Relaxed surfaces of Ga5CoO9 (P-1)

Miller indices refer to the conventional cell with roughly a = 7.6 Å, b = 7.6 Å, c = 5.8 Å, alpha = 101.0°, beta = 101.0°, gamma = 73.4°. A slab's termination, or an adsorbate's site, needn't be the most stable one. Unless it was free, the lattice is the bulk crystal's, which may come from another functional.

A (110) slab with H2O added as an adsorbate (8 Co, 40 Ga, 2 H and 73 O atoms), relaxed in r2SCAN with the first 36 atoms held:
123
Lattice="5.764 9.0449 0 -5.7903 9.0449 0 0 0 24.0328" pbc="T T F"
O -1.956 3.79 5.841
O -1.972 6.756 5.834
O 0.5 6.758 5.85
O 3.806 6.753 5.836
O -5.263 9.795 5.794
O -2.001 9.793 5.779
O 0.515 9.792 5.793
O 3.778 9.791 5.78
O -1.97 12.836 5.842
O 0.486 15.804 5.849
O 0.496 3.793 5.853
O 0.481 12.834 5.852
Co -0.733 5.28 6.04
Co -0.746 14.324 6.041
Ga -0.733 2.253 6.075
Ga -0.741 8.286 6.056
Ga 5.035 8.286 6.056
Ga -0.746 11.297 6.074
Ga 2.161 3.784 6.679
Ga -3.62 6.78 6.718
Ga 2.157 6.779 6.719
Ga -3.628 9.782 6.689
Ga 2.15 9.781 6.689
Ga 2.147 12.827 6.678
O -3.614 11.305 7.735
O 2.164 11.303 7.733
O 2.166 5.269 7.764
O -3.629 8.293 7.783
O 2.148 8.292 7.784
O 2.152 14.314 7.761
O -0.741 5.288 7.88
O -0.775 8.312 7.939
O 5.003 8.313 7.939
O -0.754 14.331 7.88
O -0.742 2.216 7.972
O -0.755 11.26 7.971
Ga -0.724 3.768 8.918
Ga -0.7 6.803 8.932
Ga -0.735 12.812 8.916
Ga -0.716 15.848 8.933
Ga -0.695 9.765 9.027
Ga 5.08 9.767 9.03
Ga 2.08 5.29 9.675
Co -3.611 8.292 9.718
Co 2.159 8.292 9.721
Ga -3.7 11.3 9.659
Ga 2.068 11.301 9.663
Ga 2.068 14.336 9.673
O -2.33 3.768 9.843
O 0.868 3.767 9.819
O -2.334 6.805 9.845
O 0.903 6.833 9.825
O 3.437 6.802 9.844
O -4.845 9.747 9.841
O 0.931 9.747 9.836
O -2.337 12.811 9.844
O 0.855 12.815 9.816
O 0.89 15.881 9.826
O -2.339 9.768 9.907
O 3.429 9.77 9.905
O -3.47 8.314 11.624
O 2.293 8.32 11.634
O -0.933 2.202 11.698
O -0.894 5.269 11.7
O 2.302 5.264 11.679
O -0.963 8.342 11.71
O 4.8 8.335 11.683
O -0.932 11.24 11.725
O -3.476 11.281 11.683
O 2.288 11.276 11.695
O -0.907 14.314 11.7
O 2.289 14.313 11.678
Ga -2.112 3.747 11.847
Co -2.2 9.791 11.816
Co 3.567 9.791 11.81
Ga -2.112 12.788 11.849
Ga -2.108 6.784 11.866
Ga 3.658 6.78 11.862
Ga -5.124 8.317 12.488
Ga 0.657 8.337 12.548
Ga 0.675 2.235 12.586
Ga 0.697 5.268 12.597
Ga 0.666 11.261 12.645
Ga 0.684 14.317 12.597
O 0.699 15.868 13.549
O 0.708 3.749 13.642
O 0.719 6.811 13.557
O -5.047 9.769 13.58
O 0.705 12.808 13.649
O 0.743 9.768 13.673
O 3.587 9.787 13.746
O -2.192 3.774 13.756
O -2.208 6.774 13.789
O 3.576 6.773 13.783
O -2.191 9.789 13.75
O -2.212 12.817 13.759
Ga -2.19 5.254 14.845
Ga -2.192 8.295 14.835
Ga 3.584 8.292 14.828
Ga -2.199 11.309 14.805
Ga 3.579 11.309 14.796
Ga -2.206 14.299 14.843
Ga 0.702 6.765 15.444
Ga 0.689 15.841 15.444
Co 0.703 3.75 15.481
Ga -5.078 9.797 15.462
Co 0.691 12.832 15.483
Ga 0.66 9.801 15.607
O -0.532 2.274 15.678
O -0.527 5.233 15.678
O 1.928 5.23 15.687
O -3.821 8.294 15.745
O -0.565 8.252 15.735
O 5.216 8.294 15.735
O -3.849 11.325 15.688
O -0.552 11.361 15.677
O 1.953 11.376 15.711
O -0.541 14.307 15.675
O 1.915 14.308 15.69
O 1.982 8.236 15.774
H 1.57 9.077 17.744
O 0.972 9.841 17.708
H 1.563 10.611 17.699

A (110) slab with H2O added as an adsorbate (8 Co, 40 Ga, 2 H and 73 O atoms), relaxed in r2SCAN with the first 36 atoms held:
123
Lattice="5.764 9.0449 0 -5.7903 9.0449 0 0 0 24.0328" pbc="T T F"
O -1.956 3.79 5.841
O -1.972 6.756 5.834
O 0.5 6.758 5.85
O 3.806 6.753 5.836
O -5.263 9.795 5.794
O -2.001 9.793 5.779
O 0.515 9.792 5.793
O 3.778 9.791 5.78
O -1.97 12.836 5.842
O 0.486 15.804 5.849
O 0.496 3.793 5.853
O 0.481 12.834 5.852
Co -0.733 5.28 6.04
Co -0.746 14.324 6.041
Ga -0.733 2.253 6.075
Ga -0.741 8.286 6.056
Ga 5.035 8.286 6.056
Ga -0.746 11.297 6.074
Ga 2.161 3.784 6.679
Ga -3.62 6.78 6.718
Ga 2.157 6.779 6.719
Ga -3.628 9.782 6.689
Ga 2.15 9.781 6.689
Ga 2.147 12.827 6.678
O -3.614 11.305 7.735
O 2.164 11.303 7.733
O 2.166 5.269 7.764
O -3.629 8.293 7.783
O 2.148 8.292 7.784
O 2.152 14.314 7.761
O -0.741 5.288 7.88
O -0.775 8.312 7.939
O 5.003 8.313 7.939
O -0.754 14.331 7.88
O -0.742 2.216 7.972
O -0.755 11.26 7.971
Ga -0.724 3.769 8.919
Ga -0.706 6.802 8.935
Ga -0.734 12.812 8.916
Ga -0.716 15.848 8.931
Ga -0.695 9.765 9.029
Ga 5.085 9.766 9.027
Ga 2.082 5.292 9.676
Co -3.618 8.289 9.721
Co 2.166 8.29 9.718
Ga -3.701 11.301 9.658
Ga 2.076 11.3 9.656
Ga 2.06 14.336 9.679
O -2.33 3.776 9.844
O 0.868 3.769 9.819
O -2.342 6.799 9.846
O 0.901 6.835 9.829
O 3.442 6.8 9.846
O -4.844 9.749 9.837
O 0.933 9.745 9.841
O -2.337 12.82 9.844
O 0.855 12.811 9.817
O 0.887 15.879 9.824
O -2.346 9.764 9.902
O 3.437 9.765 9.901
O -3.484 8.309 11.634
O 2.308 8.312 11.624
O -0.929 2.204 11.692
O -0.898 5.27 11.707
O 2.305 5.267 11.683
O -0.977 8.332 11.686
O 4.815 8.331 11.704
O -0.942 11.243 11.69
O -3.477 11.282 11.678
O 2.301 11.279 11.678
O -0.896 14.32 11.731
O 2.276 14.317 11.698
Ga -2.111 3.748 11.848
Co -2.207 9.789 11.807
Co 3.578 9.79 11.807
Ga -2.112 12.793 11.847
Ga -2.123 6.78 11.87
Ga 3.668 6.781 11.87
Ga -5.122 8.294 12.546
Ga 0.654 8.314 12.489
Ga 0.676 2.235 12.581
Ga 0.696 5.269 12.601
Ga 0.663 11.276 12.582
Ga 0.686 14.333 12.66
O 0.718 6.82 13.549
O 0.713 3.751 13.641
O -5.043 9.78 13.588
O 0.736 9.766 13.58
O 0.693 12.782 13.648
O 0.695 15.867 13.642
O -2.185 9.791 13.739
O 3.589 9.794 13.735
O -2.192 3.765 13.758
O -2.203 6.778 13.798
O 3.577 6.779 13.799
O -2.21 12.805 13.756
Ga -2.186 5.248 14.844
Ga -2.19 8.305 14.835
Ga 3.589 8.309 14.829
Ga -2.195 11.3 14.805
Ga 3.585 11.303 14.804
Ga -2.201 14.291 14.835
Ga 0.706 6.784 15.443
Co 0.708 3.767 15.481
Ga -5.073 9.818 15.463
Ga 0.703 9.784 15.462
Co 0.694 12.772 15.481
Ga 0.732 15.826 15.594
O -0.526 2.295 15.68
O -0.52 5.248 15.671
O 1.933 5.25 15.685
O -0.553 8.283 15.73
O 1.964 8.285 15.75
O -3.841 11.342 15.694
O -0.54 11.304 15.682
O 1.936 11.31 15.69
O -0.558 14.24 15.7
O 1.926 14.251 15.683
O -3.807 8.329 15.751
O 5.199 8.344 15.761
H -0.186 15.014 17.669
O 0.411 15.781 17.69
H -0.179 16.55 17.734

A (110) slab with H2O added as an adsorbate (8 Co, 40 Ga, 2 H and 73 O atoms), relaxed in r2SCAN with the first 36 atoms held:
123
Lattice="5.764 9.0449 0 -5.7903 9.0449 0 0 0 24.0328" pbc="T T F"
O -1.956 3.79 5.841
O -1.972 6.756 5.834
O 0.5 6.758 5.85
O 3.806 6.753 5.836
O -5.263 9.795 5.794
O -2.001 9.793 5.779
O 0.515 9.792 5.793
O 3.778 9.791 5.78
O -1.97 12.836 5.842
O 0.486 15.804 5.849
O 0.496 3.793 5.853
O 0.481 12.834 5.852
Co -0.733 5.28 6.04
Co -0.746 14.324 6.041
Ga -0.733 2.253 6.075
Ga -0.741 8.286 6.056
Ga 5.035 8.286 6.056
Ga -0.746 11.297 6.074
Ga 2.161 3.784 6.679
Ga -3.62 6.78 6.718
Ga 2.157 6.779 6.719
Ga -3.628 9.782 6.689
Ga 2.15 9.781 6.689
Ga 2.147 12.827 6.678
O -3.614 11.305 7.735
O 2.164 11.303 7.733
O 2.166 5.269 7.764
O -3.629 8.293 7.783
O 2.148 8.292 7.784
O 2.152 14.314 7.761
O -0.741 5.288 7.88
O -0.775 8.312 7.939
O 5.003 8.313 7.939
O -0.754 14.331 7.88
O -0.742 2.216 7.972
O -0.755 11.26 7.971
Ga -0.723 3.768 8.917
Ga -0.701 6.802 8.933
Ga -0.738 12.812 8.919
Ga -0.715 15.848 8.932
Ga -0.694 9.766 9.027
Ga 5.084 9.767 9.028
Ga 2.077 5.29 9.679
Co -3.611 8.29 9.717
Co 2.165 8.292 9.718
Ga -3.705 11.302 9.662
Ga 2.077 11.302 9.658
Ga 2.069 14.334 9.674
O -2.326 3.771 9.844
O 0.866 3.769 9.817
O -2.337 6.798 9.844
O 0.903 6.837 9.827
O 3.439 6.799 9.844
O -4.843 9.745 9.839
O 0.933 9.748 9.841
O -2.342 12.816 9.844
O 0.854 12.813 9.818
O 0.89 15.878 9.827
O -2.343 9.769 9.903
O 3.436 9.77 9.903
O -3.471 8.312 11.622
O 2.305 8.315 11.623
O -0.925 2.203 11.711
O -0.891 5.269 11.718
O 2.296 5.265 11.689
O -0.974 8.336 11.685
O 4.803 8.334 11.686
O -0.946 11.25 11.705
O -3.483 11.283 11.688
O 2.301 11.283 11.684
O -0.911 14.311 11.714
O 2.29 14.31 11.685
Co -2.206 9.792 11.808
Co 3.575 9.792 11.809
Ga -2.101 3.746 11.856
Ga -2.111 6.778 11.867
Ga 3.658 6.779 11.865
Ga -2.129 12.791 11.854
Ga -5.122 8.318 12.49
Ga 0.655 8.315 12.491
Ga 0.675 2.256 12.623
Ga 0.695 5.25 12.635
Ga 0.664 11.28 12.59
Ga 0.684 14.315 12.605
O 0.722 6.824 13.553
O -5.032 9.766 13.585
O 0.734 9.769 13.584
O 0.693 12.795 13.646
O 0.701 15.867 13.552
O 0.71 3.752 13.688
O -2.189 9.788 13.743
O 3.59 9.787 13.744
O -2.193 3.768 13.772
O -2.202 6.78 13.794
O 3.573 6.779 13.791
O -2.217 12.812 13.774
Ga -2.193 8.301 14.837
Ga 3.585 8.3 14.836
Ga -2.19 11.296 14.806
Ga 3.592 11.3 14.811
Ga -2.195 14.305 14.844
Ga -2.177 5.256 14.85
Ga 0.698 6.804 15.441
Ga 0.696 15.822 15.446
Ga -5.084 9.778 15.46
Ga 0.705 9.804 15.465
Co 0.699 12.803 15.485
Co 0.71 3.759 15.594
O -0.524 2.24 15.684
O -0.52 5.282 15.684
O 1.956 5.287 15.729
O -0.559 8.304 15.736
O 5.219 8.273 15.735
O -3.817 11.286 15.739
O -0.538 11.327 15.685
O 1.936 11.329 15.69
O -0.533 14.287 15.681
O 1.92 14.288 15.684
O -3.818 8.281 15.753
O 1.959 8.299 15.751
O 0.855 3.752 17.533
H 1.468 2.996 17.585
H 1.425 4.535 17.624

A (110) slab with NH3 added as an adsorbate (8 Co, 40 Ga, 3 H, 1 N and 72 O atoms), relaxed in r2SCAN with the first 36 atoms held:
124
Lattice="5.764 9.0449 0 -5.7903 9.0449 0 0 0 24.0328" pbc="T T F"
O -1.956 3.79 5.841
O -1.972 6.756 5.834
O 0.5 6.758 5.85
O 3.806 6.753 5.836
O -5.263 9.795 5.794
O -2.001 9.793 5.779
O 0.515 9.792 5.793
O 3.778 9.791 5.78
O -1.97 12.836 5.842
O 0.486 15.804 5.849
O 0.496 3.793 5.853
O 0.481 12.834 5.852
Co -0.733 5.28 6.04
Co -0.746 14.324 6.041
Ga -0.733 2.253 6.075
Ga -0.741 8.286 6.056
Ga 5.035 8.286 6.056
Ga -0.746 11.297 6.074
Ga 2.161 3.784 6.679
Ga -3.62 6.78 6.718
Ga 2.157 6.779 6.719
Ga -3.628 9.782 6.689
Ga 2.15 9.781 6.689
Ga 2.147 12.827 6.678
O -3.614 11.305 7.735
O 2.164 11.303 7.733
O 2.166 5.269 7.764
O -3.629 8.293 7.783
O 2.148 8.292 7.784
O 2.152 14.314 7.761
O -0.741 5.288 7.88
O -0.775 8.312 7.939
O 5.003 8.313 7.939
O -0.754 14.331 7.88
O -0.742 2.216 7.972
O -0.755 11.26 7.971
Ga -0.723 3.768 8.917
Ga -0.701 6.802 8.933
Ga -0.739 12.812 8.919
Ga -0.716 15.847 8.933
Ga -0.694 9.766 9.028
Ga 5.084 9.767 9.028
Ga 2.077 5.29 9.679
Co -3.612 8.29 9.717
Co 2.165 8.292 9.718
Ga -3.705 11.302 9.663
Ga 2.077 11.302 9.659
Ga 2.069 14.334 9.674
O -2.327 3.771 9.844
O 0.866 3.769 9.817
O -2.337 6.798 9.843
O 0.903 6.837 9.826
O 3.438 6.8 9.843
O -4.843 9.744 9.839
O 0.933 9.748 9.841
O -2.343 12.816 9.844
O 0.853 12.813 9.819
O 0.889 15.878 9.827
O -2.343 9.769 9.903
O 3.435 9.77 9.903
O -3.472 8.312 11.623
O 2.304 8.314 11.624
O -0.926 2.202 11.711
O -0.89 5.268 11.719
O 2.297 5.266 11.689
O -0.974 8.336 11.686
O 4.802 8.333 11.686
O -0.946 11.25 11.703
O -3.483 11.281 11.688
O 2.3 11.284 11.685
O -0.912 14.311 11.713
O 2.29 14.309 11.685
Co -2.207 9.792 11.808
Co 3.575 9.792 11.809
Ga -2.099 3.746 11.855
Ga -2.11 6.777 11.866
Ga 3.657 6.778 11.866
Ga -2.13 12.791 11.855
Ga -5.123 8.321 12.489
Ga 0.654 8.312 12.493
Ga 0.676 2.262 12.626
Ga 0.697 5.242 12.641
Ga 0.662 11.28 12.589
Ga 0.683 14.315 12.603
O 0.715 6.822 13.556
O -5.042 9.767 13.586
O 0.734 9.768 13.584
O 0.698 12.795 13.646
O 0.7 15.868 13.551
O 0.711 3.75 13.691
O -2.189 9.788 13.745
O 3.589 9.788 13.745
O -2.191 3.768 13.775
O -2.204 6.781 13.792
O 3.572 6.78 13.793
O -2.213 12.813 13.774
Ga -2.185 5.26 14.845
Ga -2.19 8.301 14.837
Ga 3.587 8.301 14.837
Ga -2.205 11.299 14.81
Ga 3.585 11.298 14.809
Ga -2.208 14.303 14.846
Ga 0.708 6.8 15.443
Ga 0.691 15.823 15.443
Ga -5.074 9.782 15.459
Ga 0.7 9.805 15.463
Co 0.691 12.803 15.484
Co 0.703 3.759 15.635
O -0.546 2.231 15.718
O -0.543 5.293 15.717
O 1.946 5.289 15.726
O -0.557 8.302 15.742
O 5.22 8.275 15.741
O -3.83 11.284 15.732
O -0.544 11.328 15.684
O 1.932 11.332 15.697
O -0.54 14.287 15.681
O 1.916 14.288 15.691
O -3.815 8.277 15.755
O 1.962 8.304 15.756
N 0.689 3.765 17.543
H 0.221 2.922 17.86
H 1.639 3.797 17.896
H 0.17 4.581 17.85

A (110) slab with NH3 added as an adsorbate (8 Co, 40 Ga, 3 H, 1 N and 72 O atoms), relaxed in r2SCAN with the first 36 atoms held:
124
Lattice="5.764 9.0449 0 -5.7903 9.0449 0 0 0 24.0328" pbc="T T F"
O -1.956 3.79 5.841
O -1.972 6.756 5.834
O 0.5 6.758 5.85
O 3.806 6.753 5.836
O -5.263 9.795 5.794
O -2.001 9.793 5.779
O 0.515 9.792 5.793
O 3.778 9.791 5.78
O -1.97 12.836 5.842
O 0.486 15.804 5.849
O 0.496 3.793 5.853
O 0.481 12.834 5.852
Co -0.733 5.28 6.04
Co -0.746 14.324 6.041
Ga -0.733 2.253 6.075
Ga -0.741 8.286 6.056
Ga 5.035 8.286 6.056
Ga -0.746 11.297 6.074
Ga 2.161 3.784 6.679
Ga -3.62 6.78 6.718
Ga 2.157 6.779 6.719
Ga -3.628 9.782 6.689
Ga 2.15 9.781 6.689
Ga 2.147 12.827 6.678
O -3.614 11.305 7.735
O 2.164 11.303 7.733
O 2.166 5.269 7.764
O -3.629 8.293 7.783
O 2.148 8.292 7.784
O 2.152 14.314 7.761
O -0.741 5.288 7.88
O -0.775 8.312 7.939
O 5.003 8.313 7.939
O -0.754 14.331 7.88
O -0.742 2.216 7.972
O -0.755 11.26 7.971
Ga -0.723 3.768 8.917
Ga -0.701 6.802 8.932
Ga -0.738 12.812 8.919
Ga -0.716 15.848 8.932
Ga -0.694 9.765 9.028
Ga 5.084 9.766 9.028
Ga 2.078 5.29 9.679
Co -3.612 8.29 9.717
Co 2.165 8.291 9.718
Ga -3.705 11.303 9.663
Ga 2.077 11.303 9.658
Ga 2.069 14.334 9.674
O -2.327 3.771 9.843
O 0.866 3.769 9.817
O -2.337 6.798 9.844
O 0.903 6.837 9.826
O 3.439 6.8 9.844
O -4.843 9.745 9.839
O 0.933 9.748 9.841
O -2.343 12.816 9.844
O 0.853 12.813 9.82
O 0.889 15.878 9.828
O -2.343 9.768 9.903
O 3.435 9.77 9.903
O -3.472 8.312 11.623
O 2.304 8.314 11.624
O -0.924 2.202 11.711
O -0.889 5.268 11.719
O 2.296 5.266 11.689
O -0.973 8.336 11.686
O 4.802 8.333 11.686
O -0.945 11.249 11.703
O -3.483 11.281 11.687
O 2.301 11.283 11.685
O -0.911 14.312 11.713
O 2.291 14.309 11.686
Co -2.207 9.792 11.808
Co 3.575 9.793 11.808
Ga -2.099 3.746 11.855
Ga -2.11 6.778 11.865
Ga 3.657 6.778 11.867
Ga -2.128 12.791 11.855
Ga -5.123 8.321 12.489
Ga 0.655 8.311 12.493
Ga 0.677 2.262 12.626
Ga 0.698 5.241 12.642
Ga 0.662 11.278 12.59
Ga 0.683 14.315 12.603
O 0.716 6.82 13.557
O -5.041 9.767 13.587
O 0.734 9.767 13.586
O 0.699 12.796 13.645
O 0.701 15.868 13.552
O 0.713 3.749 13.692
O -2.187 9.788 13.743
O 3.588 9.787 13.742
O -2.19 3.769 13.774
O -2.202 6.781 13.791
O 3.572 6.78 13.793
O -2.213 12.813 13.773
Ga -2.182 5.26 14.845
Ga -2.187 8.301 14.836
Ga 3.588 8.301 14.836
Ga -2.204 11.299 14.809
Ga 3.583 11.298 14.807
Ga -2.211 14.303 14.847
Ga 0.709 6.798 15.444
Ga 0.691 15.823 15.444
Ga -5.072 9.78 15.46
Ga 0.701 9.805 15.465
Co 0.692 12.805 15.483
Co 0.703 3.755 15.636
O -0.548 2.229 15.715
O -0.54 5.291 15.715
O 1.944 5.286 15.729
O -0.555 8.301 15.743
O 5.221 8.275 15.742
O -3.827 11.282 15.734
O -0.542 11.33 15.682
O 1.932 11.333 15.698
O -0.54 14.288 15.678
O 1.919 14.289 15.689
O -3.813 8.275 15.753
O 1.962 8.304 15.754
N 0.681 3.753 17.545
H 0.103 2.976 17.852
H 1.621 3.644 17.905
H 0.273 4.625 17.864

A (110) slab (8 Co, 40 Ga and 72 O atoms), relaxed in r2SCAN with the first 36 atoms held:
120
Lattice="5.764 9.0449 0 -5.7903 9.0449 0 0 0 24.0328" pbc="T T F"
O -1.956 3.79 5.841
O -1.972 6.756 5.834
O 0.5 6.758 5.85
O 3.806 6.753 5.836
O -5.263 9.795 5.794
O -2.001 9.793 5.779
O 0.515 9.792 5.793
O 3.778 9.791 5.78
O -1.97 12.836 5.842
O 0.486 15.804 5.849
O 0.496 3.793 5.853
O 0.481 12.834 5.852
Co -0.733 5.28 6.04
Co -0.746 14.324 6.041
Ga -0.733 2.253 6.075
Ga -0.741 8.286 6.056
Ga 5.035 8.286 6.056
Ga -0.746 11.297 6.074
Ga 2.161 3.784 6.679
Ga -3.62 6.78 6.718
Ga 2.157 6.779 6.719
Ga -3.628 9.782 6.689
Ga 2.15 9.781 6.689
Ga 2.147 12.827 6.678
O -3.614 11.305 7.735
O 2.164 11.303 7.733
O 2.166 5.269 7.764
O -3.629 8.293 7.783
O 2.148 8.292 7.784
O 2.152 14.314 7.761
O -0.741 5.288 7.88
O -0.775 8.312 7.939
O 5.003 8.313 7.939
O -0.754 14.331 7.88
O -0.742 2.216 7.972
O -0.755 11.26 7.971
Ga -0.723 3.768 8.917
Ga -0.703 6.803 8.933
Ga -0.737 12.812 8.918
Ga -0.716 15.848 8.933
Ga -0.694 9.765 9.028
Ga 5.083 9.766 9.028
Ga 2.08 5.291 9.676
Co -3.613 8.291 9.718
Co 2.164 8.291 9.719
Ga -3.703 11.302 9.659
Ga 2.075 11.302 9.658
Ga 2.067 14.336 9.674
O -2.327 3.771 9.844
O 0.867 3.768 9.819
O -2.339 6.8 9.845
O 0.902 6.835 9.828
O 3.439 6.8 9.845
O -4.845 9.747 9.841
O 0.932 9.747 9.84
O -2.34 12.816 9.844
O 0.854 12.813 9.818
O 0.888 15.879 9.827
O -2.343 9.768 9.903
O 3.434 9.769 9.904
O -3.474 8.314 11.625
O 2.302 8.313 11.626
O -0.93 2.202 11.702
O -0.895 5.269 11.711
O 2.3 5.265 11.685
O -0.973 8.335 11.688
O 4.803 8.335 11.689
O -0.943 11.247 11.702
O -3.48 11.282 11.684
O 2.297 11.282 11.684
O -0.908 14.314 11.711
O 2.287 14.31 11.685
Co -2.205 9.791 11.81
Co 3.572 9.791 11.81
Ga -2.108 3.746 11.852
Ga -2.116 6.78 11.87
Ga 3.661 6.78 11.87
Ga -2.121 12.791 11.853
Ga -5.123 8.315 12.499
Ga 0.653 8.317 12.5
Ga 0.675 2.234 12.598
Ga 0.696 5.27 12.613
Ga 0.662 11.279 12.597
Ga 0.683 14.315 12.611
O 0.712 3.75 13.65
O 0.714 6.822 13.558
O -5.042 9.768 13.59
O 0.734 9.769 13.59
O 0.698 12.795 13.65
O 0.701 15.866 13.558
O -2.189 9.789 13.745
O 3.588 9.789 13.746
O -2.197 3.768 13.766
O -2.204 6.778 13.795
O 3.573 6.778 13.795
O -2.205 12.813 13.767
Ga -2.188 5.254 14.85
Ga -2.19 8.3 14.84
Ga 3.586 8.3 14.84
Ga -2.197 11.302 14.811
Ga 3.579 11.302 14.811
Ga -2.201 14.299 14.85
Co 0.705 3.757 15.489
Ga 0.705 6.785 15.454
Ga -5.077 9.796 15.473
Ga 0.701 9.796 15.474
Co 0.692 12.803 15.488
Ga 0.692 15.83 15.455
O -0.527 2.278 15.68
O -0.522 5.245 15.677
O 1.928 5.245 15.687
O -3.818 8.29 15.749
O -0.556 8.288 15.735
O 1.959 8.29 15.75
O 5.221 8.289 15.735
O -3.847 11.328 15.693
O -0.54 11.323 15.68
O 1.931 11.327 15.695
O -0.536 14.292 15.678
O 1.915 14.292 15.688
